Relaxed point defects in CoSi (Pm-3m)

Each is one defect in a periodic cell, named by the atoms that it adds and removes. Nearby atoms may have rearranged, and its site needn't be the most stable one. Unless it was free, the lattice is the bulk crystal's, which may come from another functional.

One Co vacancy (Co31Si32, net moment 27.6 μB), relaxed in r2SCAN:
63
Lattice="5.5262 -5.5262 -5.5262 5.5262 5.5262 -5.5262 5.5262 5.5262 5.5262" pbc="T T T"
Co 8.293 0 -8.293
Si 6.911 -1.384 -6.911
Si 6.911 1.384 -6.911
Si 9.668 1.385 -6.911
Co 5.526 -2.76 -5.526
Co 5.526 0 -5.526
Co 8.289 0 -5.526
Co 5.526 2.76 -5.526
Co 8.285 2.767 -5.526
Co 11.052 2.763 -5.526
Si 4.197 -4.197 -4.197
Si 4.197 4.197 -4.197
Si 6.856 4.197 -4.197
Si 4.141 -1.384 -4.141
Si 6.911 -1.384 -4.141
Si 4.141 1.384 -4.141
Si 6.911 1.384 -4.141
Si 9.668 1.385 -4.142
Si 9.668 4.141 -4.141
Si 12.437 4.141 -4.141
Co 2.763 -2.763 -2.763
Co 5.526 -2.767 -2.767
Co 2.759 0 -2.759
Co 5.526 0 -2.763
Co 8.293 0 -2.759
Co 2.763 2.763 -2.763
Co 5.526 2.767 -2.767
Co 8.289 2.763 -2.763
Co 11.052 2.759 -2.759
Co 5.526 5.526 -2.76
Co 8.285 5.526 -2.767
Co 11.052 5.526 -2.763
Si 4.142 -1.385 -1.385
Si 6.911 -1.385 -1.385
Si 4.142 1.385 -1.385
Si 6.911 1.385 -1.385
Si 4.141 4.141 -1.384
Si 6.911 4.141 -1.384
Si 9.668 4.142 -1.385
Si 6.911 6.911 -1.384
Si 9.668 6.911 -1.385
Si 1.329 -1.329 -1.329
Si 1.329 1.329 -1.329
Si 9.723 1.329 -1.329
Co 2.766 0 0
Co 5.526 0 0
Co 8.286 0 0
Co 2.759 2.759 0
Co 5.526 2.763 0
Co 8.293 2.759 0
Co 5.526 5.526 0
Co 8.289 5.526 0
Co 8.293 8.293 0
Si 1.329 1.329 1.329
Si 4.142 1.385 1.385
Si 6.911 1.385 1.385
Si 4.141 4.141 1.384
Si 6.911 4.141 1.384
Si 6.911 6.911 1.384
Co 2.763 2.763 2.763
Co 5.526 2.767 2.767
Co 5.526 5.526 2.76
Si 4.197 4.197 4.197

One Si vacancy (Co32Si31, net moment 28 μB), relaxed in r2SCAN:
63
Lattice="5.5262 -5.5262 -5.5262 5.5262 5.5262 -5.5262 5.5262 5.5262 5.5262" pbc="T T T"
Si 6.908 -1.389 -6.9
Si 6.908 1.382 -6.908
Si 9.678 1.382 -6.915
Co 5.53 0.008 -5.522
Co 8.286 0.008 -5.522
Co 5.53 2.755 -5.522
Co 8.286 2.755 -5.522
Co 11.056 2.759 -5.518
Si 4.235 -4.145 -4.145
Si 6.908 -1.472 -4.145
Si 4.152 -1.389 -4.145
Si 4.145 1.382 -4.145
Si 6.908 1.382 -4.145
Si 9.671 1.382 -4.145
Si 12.434 4.145 -4.145
Si 4.152 4.152 -4.145
Si 6.908 4.235 -4.145
Si 9.663 4.152 -4.145
Co 5.53 0.008 -2.767
Co 8.286 0.008 -2.767
Co 5.53 2.755 -2.767
Co 8.286 2.755 -2.767
Co 11.056 2.759 -2.771
Co 11.061 5.53 -2.767
Co 13.807 5.53 -2.767
Co 5.491 -2.728 -2.728
Co 5.491 5.491 -2.728
Co 8.324 5.491 -2.728
Si 6.908 6.908 -1.472
Si 1.382 -1.374 -1.374
Si 4.145 -1.382 -1.382
Si 6.908 -1.389 -1.389
Si 4.137 1.382 -1.374
Si 6.908 1.382 -1.382
Si 9.678 1.382 -1.374
Si 4.145 4.145 -1.382
Si 9.671 4.145 -1.382
Si 6.908 4.152 -1.389
Si 9.663 6.908 -1.389
Si 1.382 1.382 -1.291
Co 2.798 -0.035 -0.035
Co 5.534 0.004 0.004
Co 8.281 0.004 0.004
Co 2.798 2.798 -0.035
Co 5.534 2.759 0.004
Co 8.281 2.759 0.004
Co 11.017 2.798 -0.035
Co 5.53 5.53 0.008
Co 8.286 5.53 0.008
Co 8.286 8.286 0.008
Si 4.054 1.382 1.382
Si 6.908 1.382 1.382
Si 4.137 4.137 1.382
Si 6.908 4.145 1.382
Si 6.908 6.908 1.382
Co 2.798 2.798 2.798
Co 5.534 2.759 2.759
Co 8.281 2.759 2.759
Co 5.53 5.53 2.755
Co 8.286 5.53 2.755
Co 8.286 8.286 2.755
Si 4.145 4.145 4.145
Co 5.491 5.491 5.491
